Relaxed structures: amorphous SiO2/HfO2 with an oxide layer of 50% Be and 50% W

Each slab has the added oxide between SiO2 below and HfO2 above. Learned potentials melted, quenched and relaxed it. DFT then relaxed only its middle, for up to 12 steps.

A slab (Be4Hf24O112Si24W4), relaxed in r2SCAN:
168
Lattice="10.5 0 0 0 10.5 0 0 0 29" pbc="T T F"
O 1.498 8.148 5.083
O 4.139 8.991 5.213
O 9.318 9.075 5.185
O 3.448 6.298 5.503
O 6.758 9.815 5.452
Si 2.994 7.885 5.686
Si 0.307 8.926 5.874
O 0.81 10.486 5.977
Si 5.265 9.789 6.139
Si 8.231 9.89 6.111
O 5.073 0.924 6.313
O 8.931 0.849 6.502
O 4.364 3.748 6.543
O 0.397 2.699 6.755
Si 3.603 5.219 6.763
Si 0.012 1.104 6.865
Si 4.455 2.186 7.15
O 2.082 4.79 7.194
O 2.952 1.601 7.349
O 2.825 8.132 7.294
O 10.45 8.149 7.292
O 5.263 8.869 7.516
O 8.076 9.159 7.544
Si 1.056 3.74 7.864
O 4.382 6.175 7.871
O 8.307 6.559 7.963
Si 9.045 8.014 8.122
Si 4.171 7.804 8.152
O 0.596 0.721 8.364
O 5.297 2.321 8.549
Si 2.056 1.378 8.682
O 6.665 4.502 8.664
O 10.365 4.466 8.67
O 1.8 2.939 9.042
Si 7.558 5.761 9.165
Si 6.096 3.293 9.575
O 4.034 8.089 9.697
O 9.309 8.296 9.739
O 2.723 0.767 10.007
O 6.523 6.641 10.036
Si 10.236 4.984 10.164
O 0.889 6.149 10.173
O 7.373 2.546 10.256
O 8.692 5.426 10.276
O 5.118 3.794 10.825
Si 3.968 8.123 11.289
O 10.451 3.973 11.403
Si 9.236 8.316 11.377
O 6.648 0.342 11.464
Si 2.698 1.387 11.529
O 2.287 2.93 11.604
Si 1.264 6.719 11.649
Be 5.202 0.242 11.713
Si 7.378 1.755 11.684
Si 6.605 6.797 11.66
O 2.432 7.832 11.717
O 4.174 9.629 11.833
O 4.341 1.576 11.904
O 7.746 7.944 11.885
O 5.08 7.24 12.017
O 10.332 7.33 12.099
O 9.617 9.725 12.082
Si 5.02 3.077 12.3
O 8.796 1.591 12.433
Si 1.249 3.897 12.392
O 1.801 5.439 12.457
O 2.024 0.41 12.563
O 6.937 5.568 12.627
O 6.504 2.652 12.739
Be 2.968 9.803 12.977
Si 9.187 0.251 13.243
O 4.248 3.653 13.605
O 1.085 3.41 13.881
Be 7.312 5.823 14.04
O 7.767 10.069 13.963
O 3.393 9.229 14.274
O 10.036 0.523 14.554
O 7.032 7.297 14.603
O 4.352 1.409 15.022
Be 1.664 4.266 15.021
Si 4.119 2.992 15.124
O 8.009 5.014 15.142
O 2.358 5.838 15.073
W 7.313 8.895 15.258
O 0.136 7.405 15.513
O 0.251 4.703 15.817
Hf 3.65 10.243 15.844
O 2.761 3.478 15.909
O 5.381 3.558 16.039
O 1.945 0.55 16.17
O 5.836 9.347 16.235
Hf 0.162 1.211 16.342
W 1.543 6.809 16.287
W 9.119 4.494 16.432
O 8.622 8.8 16.384
O 9.04 2.72 16.495
O 2.699 8.204 16.659
O 6.813 1.824 17.605
W 5.753 3.22 17.827
O 1.597 5.586 17.788
O 9.266 5.649 17.838
O 10.384 0.036 17.914
O 4.003 2.186 17.896
O 0.748 2.51 17.85
O 7.073 4.45 18.078
O 4.024 10.096 18.055
Hf 2.44 3.541 18.211
O 0.614 7.927 18.241
O 4.276 4.601 18.275
Hf 5.867 9.04 18.409
O 7.594 10.122 18.385
O 7.248 7.588 18.559
Hf 9.202 8.826 18.601
Hf 2.506 8.649 18.734
O 4.411 7.66 18.798
Hf 3.97 1.051 19.634
Hf 0.354 1.217 19.61
Hf 7.78 5.875 19.583
Hf 0.492 6.189 19.625
Hf 7.481 1.17 19.661
O 9.144 2.163 19.675
O 5.712 2.359 19.739
Hf 3.994 5.944 19.732
O 2.287 2.161 19.793
O 2.248 4.739 20.043
O 9.326 7.356 19.96
O 2.274 10.147 20.041
O 2.276 7.241 20.07
O 5.694 10.164 20.102
O 9.433 4.853 20.198
O 5.871 5.328 20.21
O 9.427 10.113 20.171
O 0.564 0.824 21.786
O 4.049 0.816 21.781
O 7.569 0.818 21.786
O 0.566 6.073 21.781
O 4.065 6.069 21.784
O 7.547 6.072 21.786
O 0.559 3.55 21.984
O 4.058 3.54 21.968
O 7.554 3.546 21.974
O 0.564 8.796 21.973
O 4.062 8.792 21.975
O 7.566 8.796 21.983
Hf 2.312 4.663 22.265
Hf 5.804 4.665 22.269
Hf 9.306 4.661 22.266
Hf 2.313 9.914 22.267
Hf 5.812 9.907 22.265
Hf 9.316 9.915 22.273
Hf 0.56 2.077 23.37
Hf 4.056 2.076 23.362
Hf 7.557 2.079 23.364
Hf 0.564 7.329 23.364
Hf 4.061 7.325 23.368
Hf 7.56 7.325 23.37
O 2.308 0.785 23.742
O 5.807 0.785 23.728
O 9.314 0.787 23.744
O 2.313 6.036 23.736
O 5.806 6.033 23.747
O 9.309 6.036 23.733
O 2.313 3.228 23.793
O 5.804 3.226 23.793
O 9.302 3.226 23.792
O 2.311 8.478 23.794
O 5.811 8.475 23.795
O 9.316 8.475 23.796

A slab (Be4Hf24O112Si24W4), relaxed in r2SCAN:
168
Lattice="10.5 0 0 0 10.5 0 0 0 29" pbc="T T F"
O 9.98 6.447 5.079
O 8.835 9.25 5.099
O 1.002 4.284 5.425
O 8.344 1.584 5.506
Si 9.176 7.733 5.717
O 3.7 4.014 5.842
O 8.813 4.104 5.82
O 4.013 0.08 5.88
O 2.123 1.965 5.945
Si 10.143 5.045 5.919
O 7.734 7.048 5.909
O 5.351 8.254 5.873
Si 8.335 0.041 6.028
O 6.27 3.27 6.09
Si 7.845 2.907 6.341
Si 2.203 3.553 6.25
O 1.362 9.98 6.304
O 6.756 10.362 6.367
Si 2.582 0.539 6.533
O 5.545 5.747 6.46
Si 5.262 9.753 6.496
Si 6.294 7.138 6.59
Si 5.084 4.227 6.659
O 10.095 8.07 7.014
O 9.394 0.018 7.283
Si 0.196 9.522 7.369
O 10.331 5.324 7.521
O 1.98 3.914 7.838
O 7.871 2.614 7.956
O 2.798 0.661 8.132
O 6.611 7.559 8.137
O 4.989 9.603 8.083
O 4.756 4.007 8.228
Si 0.583 4.335 8.568
O 10.26 2.956 8.741
O 0.914 9.46 8.818
Si 6.029 8.79 9.011
O 7.241 9.818 9.195
Si 8.768 2.716 9.278
Si 2.033 10.473 9.422
Si 5.124 4.103 9.789
O 8.473 4.102 10.049
O 1.003 5.002 9.995
O 8.617 1.399 10.186
O 6.184 5.294 10.163
O 2.949 6.911 10.177
O 3.097 9.593 10.242
O 5.282 8.246 10.35
O 5.683 2.681 10.423
Si 8.062 10.404 10.44
O 1.335 0.978 10.492
O 8.357 6.794 10.508
O 0.447 7.395 10.637
O 9.302 9.371 10.63
Si 7.699 5.321 10.736
O 3.825 4.14 10.761
Si 1.59 6.265 10.826
Si 3.714 8.216 10.772
Si 9.485 7.84 11.046
O 7.08 10.263 11.675
W 4.378 2.582 11.883
Si 1.442 1.17 12.127
O 4.862 0.897 12.167
O 2.594 2.36 12.233
O 7.875 5.018 12.329
O 1.837 6.15 12.439
O 3.537 8.157 12.411
O 9.415 7.834 12.696
O 1.879 10.345 12.846
O 0.144 1.82 12.881
O 5.064 3.396 13.284
Hf 6.212 10.206 13.414
Si 2.784 7.02 13.478
Be 2.847 9.414 13.515
O 8.324 10.174 13.881
O 9.815 3.999 14.028
W 8.126 4.892 14.167
O 3.82 6.136 14.232
O 6.763 8.302 14.188
O 4.245 9.971 14.166
W 8.61 8.365 14.256
Si 10.491 2.523 14.37
O 6.316 5.229 14.393
O 2.116 8.192 14.425
O 6.678 1.353 14.454
Be 8.202 1.083 14.591
O 8.653 6.445 14.884
O 1.385 2.679 15.138
Hf 5.723 3.216 15.209
O 7.74 3.473 15.23
Be 5.007 5.902 15.166
O 9.463 1.589 15.289
O 4.174 1.913 15.493
O 9.769 8.713 15.526
Si 4.091 0.269 15.589
O 2.512 0.132 15.992
O 4.681 4.59 16.221
O 5.614 6.84 16.285
Hf 1.321 8.861 16.548
O 5.339 10.26 16.456
Hf 2.157 2.039 16.854
Be 3.595 4.958 17.276
O 0.594 7.244 17.382
O 7.149 4.683 17.481
O 0.179 10.187 17.5
O 7.244 1.993 17.638
O 0.313 2.345 17.67
O 2.884 3.699 17.717
Hf 9.223 0.973 17.786
W 6.009 6.031 17.842
O 2.88 8.786 17.764
O 7.411 7.208 17.907
O 3.916 1.404 18.087
O 3.966 6.216 18.107
Hf 5.812 0.522 18.239
O 7.819 10.071 18.405
O 5.438 4.358 19.139
O 1.134 4.941 19.127
Hf 7.309 3.393 19.217
Hf 0.326 6.68 19.192
Hf 3.806 7.962 19.232
O 5.41 9.403 19.303
Hf 3.888 2.944 19.4
O 8.988 4.392 19.445
Hf 0.214 3.298 19.474
Hf 7.352 8.414 19.455
O 9.087 1.79 19.665
O 5.736 6.981 19.722
O 5.682 1.893 19.875
O 2.035 2.219 19.907
O 9.043 7.355 19.93
O 2.055 7.316 19.951
O 3.814 3.149 21.53
O 0.315 3.15 21.526
O 7.318 3.153 21.532
O 0.32 8.399 21.539
O 3.829 8.403 21.537
O 7.324 8.404 21.542
O 0.32 0.626 21.721
O 3.82 0.627 21.727
O 7.32 0.63 21.733
O 0.32 5.879 21.725
O 3.82 5.879 21.724
O 7.32 5.88 21.732
Hf 2.069 1.744 22.011
Hf 5.569 1.745 22.018
Hf 9.071 1.745 22.014
Hf 2.071 6.995 22.019
Hf 5.572 6.996 22.024
Hf 9.072 6.998 22.024
Hf 0.318 4.408 23.109
Hf 3.816 4.409 23.111
Hf 7.318 4.41 23.116
Hf 0.322 9.663 23.117
Hf 3.821 9.661 23.119
Hf 7.322 9.662 23.123
O 2.068 0.312 23.542
O 5.568 0.312 23.547
O 9.075 0.313 23.544
O 2.067 3.119 23.48
O 5.567 3.119 23.485
O 9.069 3.121 23.483
O 2.069 5.559 23.54
O 5.566 5.559 23.547
O 9.071 5.56 23.544
O 2.074 8.37 23.488
O 5.572 8.372 23.493
O 9.072 8.371 23.496

A slab (Be4Hf24O112Si24W4), relaxed in r2SCAN:
168
Lattice="10.5 0 0 0 10.5 0 0 0 29" pbc="T T F"
O 6.786 10.088 5.122
O 9.535 0.22 5.328
O 4.285 0.281 5.316
O 1.712 0.873 5.251
O 4.627 8.132 5.382
O 4.343 5.45 5.629
O 7.779 2.079 5.682
O 3.583 2.873 5.674
O 2.183 6.984 5.697
Si 5.308 9.598 5.733
Si 8.001 0.454 5.86
Si 3.167 1.306 5.883
O 9.868 6.897 6.007
Si 0.483 0.132 6.062
Si 3.774 6.914 6.093
O 8.024 4.979 6.273
O 0.832 9.074 6.336
Si 4.42 4.039 6.457
Si 0.841 7.464 6.485
Si 7.532 3.424 6.606
O 5.934 3.531 6.664
Si 8.569 6.41 6.896
O 7.524 7.674 7.138
O 5.565 9.463 7.33
O 7.997 10.326 7.39
O 0.487 0.898 7.509
O 3.092 1.121 7.488
O 3.866 6.94 7.738
Si 7.041 9.083 7.892
O 8.294 2.97 7.957
O 3.903 4.361 7.971
O 1.005 6.893 8.009
O 9.058 6.115 8.406
Si 1.804 0.98 8.454
Si 3.947 5.738 8.844
Si 10.441 6.461 9.149
O 7.232 8.832 9.423
O 2.193 10.219 9.415
O 1.539 2.201 9.48
Si 7.917 2.784 9.538
O 5.276 5.879 9.773
O 6.396 2.269 9.887
O 2.752 5.86 9.912
O 0.395 5.161 10.003
O 8.813 1.565 10.09
O 10.307 7.754 10.128
O 8.197 4.134 10.387
O 4.425 0.69 10.477
Si 3.052 10.356 10.8
Si 1.742 5.148 10.933
Si 5.815 1.262 11.027
Si 6.988 8.933 10.997
Si 1.596 2.284 11.102
O 10.255 10.23 11.115
Si 5.411 6.352 11.346
Si 9.887 8.693 11.349
O 6.692 10.456 11.329
O 2.286 3.702 11.397
O 5.859 7.916 11.412
Si 9.513 1.141 11.463
O 3.167 8.969 11.532
O 2.317 0.99 11.746
O 8.346 8.533 11.743
O 0.125 2.282 11.778
Si 8.039 4.768 11.873
O 6.594 5.457 11.997
O 9.193 5.874 12.174
O 4.06 6.373 12.172
O 1.314 5.874 12.323
Be 3.325 7.685 12.357
O 5.879 2.009 12.512
O 0.141 8.126 12.711
O 8.603 0.997 12.8
O 8.196 3.588 12.968
Si 10.465 6.46 12.975
O 2.528 7.886 13.702
W 7.051 2.377 13.937
O 0.234 0.019 13.974
Be 9.53 0.957 14.027
W 1.527 9.25 14.259
O 10.226 6.395 14.547
O 2.871 10.365 14.61
O 6.226 3.648 14.671
O 9.033 2.04 15.019
O 3.349 2.572 15.136
O 6.702 1.118 15.265
Be 2.625 1.199 15.292
O 0.926 4.006 15.56
O 1.032 8.666 15.854
O 7.79 8.077 15.956
Hf 9.063 6.676 16.127
O 1.602 1.448 16.407
Hf 9.838 3.144 16.435
W 2.452 3.454 16.422
O 8.619 4.711 16.377
O 3.302 4.993 16.519
O 5.58 9.948 16.799
O 5.107 6.876 16.916
Be 3.731 6.378 17.037
O 6.651 2.776 17.215
W 6.503 0.946 17.29
Hf 6.417 8.105 17.444
O 10.207 7.193 17.635
O 7.993 0.222 17.926
O 2.622 6.993 17.939
Hf 1.287 8.603 17.882
O 3.328 2.717 17.987
O 0.919 3.207 17.963
O 7.77 6.492 18.164
O 2.843 9.968 18.246
O 0.224 10.272 18.207
O 8.972 3.06 18.294
Hf 7.435 4.427 18.274
Hf 1.78 1.228 18.512
O 5.433 1.159 18.859
O 5.832 8.813 19.231
O 5.824 4.236 19.314
Hf 9.459 6.769 19.585
Hf 4.348 3.09 19.723
O 0.739 7.901 19.726
Hf 4.336 9.9 19.712
Hf 9.359 10.438 19.742
Hf 10.189 3.423 19.834
O 0.541 5.3 19.771
Hf 2.276 6.497 19.834
O 0.42 1.518 19.977
O 8.531 4.842 20.086
O 8.614 8.517 20.142
O 3.18 1.322 20.19
O 3.159 4.704 20.186
O 8.315 1.42 20.316
O 3.215 8.292 20.3
O 4.415 3.124 21.869
O 9.666 3.12 21.865
O 4.416 6.622 21.868
O 9.665 6.618 21.866
O 4.415 10.121 21.868
O 9.665 10.118 21.866
O 1.887 3.12 22.064
O 7.138 3.119 22.063
O 1.888 6.621 22.063
O 7.136 6.619 22.061
O 1.887 10.121 22.064
O 7.136 10.119 22.061
Hf 8.25 1.369 22.348
Hf 8.251 4.869 22.348
Hf 8.25 8.37 22.349
Hf 3 1.371 22.352
Hf 3 4.872 22.352
Hf 3.001 8.371 22.351
Hf 0.413 3.119 23.452
Hf 5.665 3.119 23.453
Hf 0.412 6.619 23.451
Hf 5.664 6.619 23.452
Hf 0.414 10.118 23.453
Hf 5.664 10.118 23.453
O 4.366 1.372 23.826
O 9.616 1.372 23.823
O 4.366 4.876 23.828
O 9.616 4.871 23.824
O 4.367 8.372 23.827
O 9.616 8.37 23.824
O 1.558 1.369 23.876
O 6.809 1.369 23.874
O 1.557 4.87 23.874
O 6.809 4.868 23.874
O 1.558 8.37 23.876
O 6.809 8.368 23.872

A slab (Be4Hf24O112Si24W4), relaxed in r2SCAN:
168
Lattice="10.5 0 0 0 10.5 0 0 0 29" pbc="T T F"
O 10.209 9.089 5.237
O 7.659 10.104 5.228
O 9.969 1.146 5.325
O 5.818 1.536 5.342
O 5.078 9.391 5.302
O 4.571 6.675 5.418
O 2.568 8.235 5.438
O 1.618 2.688 5.588
Si 6.171 0 5.803
O 4.926 4.071 5.789
O 2.42 5.132 5.829
Si 9.177 10.267 5.758
Si 4.148 8.184 5.892
O 7.561 3.459 5.977
Si 1.2 8.951 5.952
O 1.77 10.483 5.963
Si 0.911 1.338 6.094
Si 6.017 2.934 6.181
Si 4.015 5.354 6.206
Si 1.333 4.062 6.422
O 10.188 4.301 6.429
Si 8.727 3.839 7.066
O 0.701 8.116 7.256
O 6.209 0.022 7.433
O 9.097 10.41 7.398
O 4.386 8.223 7.514
O 0.667 1.459 7.693
O 5.759 2.565 7.752
O 4.184 5.686 7.815
O 1.819 3.884 7.944
O 8.077 5.046 7.927
O 8.884 2.545 8.039
Si 9.695 1.157 8.284
Si 5.887 1.155 8.543
Si 4.749 7.035 8.575
O 6.361 6.863 8.785
Si 0.97 7.788 8.79
O 1.102 6.201 8.865
O 4.367 0.743 9.09
Si 7.469 5.77 9.231
Si 1.49 4.708 9.275
O 2.254 8.571 9.343
O 10.273 8.338 9.706
O 9.937 0.959 9.844
O 6.776 1.153 9.893
O 0.2 4.066 10.041
O 8.603 6.481 10.114
O 4.305 7.286 10.09
O 6.902 4.62 10.258
O 2.675 4.842 10.393
Si 3.617 0.662 10.534
O 2.125 1.181 10.595
Be 0.643 1.457 10.592
Si 3.125 8.231 10.652
Si 9.245 7.787 10.815
O 8.059 8.87 11.096
O 3.648 9.637 11.213
Si 6.261 1.328 11.441
O 4.649 1.501 11.512
Si 10.449 3.987 11.646
Si 7.335 4.161 11.742
O 2.365 7.233 11.704
Si 2.416 5.605 11.812
O 0.337 2.431 11.984
O 7.01 2.62 12.022
O 8.925 4.35 12.058
O 9.933 7.492 12.228
O 6.65 0.087 12.403
O 1.024 4.979 12.389
Si 8.024 9.743 12.454
O 9.29 0.218 12.599
O 6.328 4.957 12.784
O 3.655 5.284 12.81
Si 4.949 4.671 13.527
Hf 0.079 1.191 13.623
Be 9.417 7.697 13.621
O 8.143 8.789 13.785
O 4.732 3.148 13.952
O 8.104 6.372 14.064
O 5.652 8.097 14.453
Be 7.311 7.862 14.692
O 0.829 10.188 14.686
O 1.727 2.329 14.8
O 9.603 2.278 14.845
O 4.888 5.485 15.025
O 10.183 7.483 15.041
O 2.819 7.76 15.108
Hf 3.619 2.218 15.213
O 10.409 4.918 15.291
W 4.484 7.222 15.414
O 4.317 0.47 15.619
W 8.865 5.862 15.594
Hf 1.023 8.731 15.887
O 7.871 4.422 15.987
Hf 0.301 3.136 16.081
O 7.656 7.411 16.219
O 8.671 0.297 16.542
O 3.56 3.431 16.792
O 4.715 7.823 17.071
O 2.28 9.926 17.288
Hf 4.271 9.96 17.254
O 6.265 9.985 17.448
O 9.539 2.741 17.573
O 1.127 4.876 17.631
O 0.084 8.561 17.599
O 9.107 5.824 17.675
O 6.856 2.139 17.92
O 1.582 2.205 17.914
O 6.492 5.476 17.941
W 7.777 0.369 17.988
Hf 7.907 3.947 18.122
W 2.66 4.072 18.284
Hf 7.657 7.278 18.31
Be 2.196 0.627 18.44
O 3.485 5.706 18.376
O 3.899 0.858 18.645
O 8.236 9.15 18.696
O 9.242 0.677 19.263
Hf 0.022 2.226 19.367
Hf 10.497 5.752 19.397
Hf 10.218 9.037 19.441
Hf 5.408 1.973 19.483
O 3.955 3.571 19.546
Hf 5.235 5.494 19.468
O 9.272 4 19.646
O 1.239 0.363 19.718
O 9.115 7.192 19.744
O 6.497 3.83 19.839
O 6.284 7.186 19.801
O 6.601 0.52 19.913
O 1.41 3.934 19.863
O 1.146 7.356 19.87
O 0.087 2.103 21.53
O 5.337 2.105 21.534
O 0.092 5.605 21.533
O 5.34 5.603 21.534
O 0.09 9.107 21.533
O 5.34 9.106 21.535
O 2.615 2.105 21.732
O 7.866 2.103 21.73
O 2.619 5.603 21.731
O 7.868 5.604 21.728
O 2.618 9.105 21.731
O 7.867 9.104 21.737
Hf 1.504 0.353 22.016
Hf 6.755 0.354 22.02
Hf 1.505 3.854 22.017
Hf 6.754 3.854 22.017
Hf 1.507 7.354 22.017
Hf 6.756 7.353 22.019
Hf 4.09 2.103 23.122
Hf 9.341 2.103 23.118
Hf 4.092 5.602 23.12
Hf 9.341 5.603 23.118
Hf 4.092 9.104 23.12
Hf 9.344 9.103 23.121
O 0.14 0.355 23.49
O 2.947 0.354 23.543
O 5.388 0.355 23.492
O 8.198 0.356 23.545
O 0.137 3.853 23.488
O 2.946 3.854 23.546
O 5.387 3.853 23.491
O 8.196 3.854 23.541
O 0.139 7.355 23.489
O 2.948 7.354 23.542
O 5.389 7.352 23.491
O 8.198 7.351 23.545

A slab (Be4Hf24O112Si24W4), relaxed in r2SCAN:
168
Lattice="10.5 0 0 0 10.5 0 0 0 30" pbc="T T F"
O 7.376 3.233 5.391
O 6.539 0.26 5.799
Si 7.037 1.801 6.176
O 9.09 5.178 6.291
O 6.461 5.6 6.345
Si 7.638 4.477 6.431
O 8.537 1.467 6.703
O 4.227 7.091 6.804
O 10.352 9.984 6.76
O 5.668 2.308 6.915
O 6.605 8.215 6.863
O 0.634 2.072 6.984
O 10.481 7.232 7.019
Si 6.073 9.755 7.015
Si 5.798 6.813 7.174
O 4.453 9.65 7.152
Si 9.944 0.983 7.29
O 2.06 8.692 7.286
O 3.15 3.108 7.381
O 0.946 4.693 7.392
Si 10.15 5.696 7.416
Si 0.469 8.68 7.536
Si 3.575 8.362 7.622
Si 1.544 3.213 7.722
O 7.687 3.846 7.929
Si 4.573 2.698 8.041
O 6.627 10.364 8.431
O 5.784 6.479 8.781
O 9.738 0.863 8.891
O 9.519 5.755 8.909
O 4.537 1.378 8.997
O 5.279 3.87 8.956
O 0.088 8.867 9.118
O 3.736 7.984 9.211
O 1.504 2.949 9.309
Si 6.876 3.673 9.314
Si 5.978 0.838 9.563
O 6.989 2.096 9.76
Si 4.613 6.798 9.93
Si 10.279 10.338 10.022
Si 10.162 5.316 10.333
O 3.733 5.483 10.388
O 1.221 5.691 10.448
Si 0.897 2.644 10.732
O 7.393 4.439 10.664
O 10.071 3.706 10.766
O 5.758 10.434 10.843
O 0.693 1.022 10.871
O 9.332 9.829 11.207
Si 2.454 4.974 11.267
O 5.177 7.388 11.34
O 9.312 6.21 11.384
O 2.069 3.408 11.569
Si 5.822 0.192 12.445
W 7.893 4.245 12.511
O 2.881 8.057 12.616
Si 4.527 7.955 12.733
Si 8.774 9.833 12.749
O 7.388 0.09 12.838
O 5.216 1.571 12.84
O 2.498 5.524 12.777
Si 9.399 6.855 12.892
O 8.755 2.786 13
O 8.627 8.241 13.076
O 5.104 9.397 13.113
O 6.382 4.105 13.224
O 0.433 7.11 13.27
Si 2.021 6.921 13.41
O 8.616 5.603 13.616
O 9.716 0.163 13.799
O 2.971 2.33 13.931
Be 4.484 2.163 14.021
O 4.826 6.96 13.988
Be 9.271 1.786 14.286
Be 0.303 10.055 14.788
O 1.712 0.137 14.924
Si 1.89 1.752 14.889
O 0.235 2.287 14.912
O 2.394 6.93 14.987
O 8.125 2.04 15.39
O 5.29 2.311 15.353
Si 4.014 6.937 15.427
O 0.124 8.9 15.772
O 4.046 8.493 15.999
O 7.713 9.329 16.036
O 2.067 2.379 16.413
W 6.723 2.404 16.44
O 4.507 5.856 16.447
O 6.679 4.19 16.608
Hf 1.871 8.736 16.812
Hf 5.868 9.111 16.755
O 9.876 0.776 16.992
W 0.26 2.282 16.982
O 6.123 0.653 17.102
Hf 9.171 9.06 17.298
O 9.812 3.697 17.374
O 6.535 7.415 17.428
O 9.365 7.112 17.458
O 2.206 7.075 17.706
O 2.689 10.447 17.663
Hf 5.947 5.64 17.97
O 7.225 2.409 18.358
O 0.608 9.174 18.389
O 5.099 9.448 18.611
O 1.164 1.923 18.672
O 4.333 4.398 18.729
Hf 9.675 5.737 18.782
O 7.771 5.071 18.924
O 8.284 10.265 18.913
O 4.386 1.625 18.97
O 1.054 4.788 18.98
Hf 6.429 0.544 19.222
W 2.78 0.902 19.191
Hf 2.904 5.873 19.183
O 4.856 6.777 19.427
Be 9.303 0.516 19.907
O 9.476 2.075 20.114
O 10.034 7.1 20.136
Hf 7.796 3.44 20.257
Hf 0.748 8.527 20.344
Hf 4.521 8.499 20.328
Hf 0.752 3.314 20.381
Hf 4.547 3.308 20.435
O 2.597 7.54 20.374
O 2.832 10.046 20.436
O 6.253 2.049 20.617
O 2.543 2.144 20.615
O 9.623 4.521 20.752
O 6.096 4.555 20.839
O 5.993 9.851 20.848
O 10.048 10.076 20.829
O 2.772 4.644 20.856
O 0.933 3.465 22.477
O 4.427 3.466 22.476
O 7.93 3.47 22.471
O 0.927 8.716 22.474
O 4.436 8.718 22.472
O 7.926 8.719 22.475
O 0.929 0.741 22.674
O 4.432 0.742 22.668
O 7.93 0.746 22.659
O 0.932 5.991 22.67
O 4.43 5.993 22.666
O 7.929 5.994 22.667
Hf 2.68 4.876 22.962
Hf 6.179 4.878 22.957
Hf 9.679 4.88 22.957
Hf 2.679 10.129 22.957
Hf 6.182 10.126 22.957
Hf 9.677 10.129 22.958
Hf 0.929 2.214 24.062
Hf 4.431 2.211 24.059
Hf 7.929 2.213 24.053
Hf 0.93 7.463 24.058
Hf 4.431 7.463 24.057
Hf 7.929 7.463 24.058
O 2.679 3.504 24.436
O 6.178 3.503 24.427
O 9.678 3.506 24.429
O 2.68 8.756 24.426
O 6.179 8.755 24.433
O 9.674 8.756 24.43
O 2.681 1.063 24.485
O 6.184 1.062 24.482
O 9.675 1.065 24.485
O 2.681 6.315 24.485
O 6.178 6.312 24.484
O 9.679 6.314 24.483
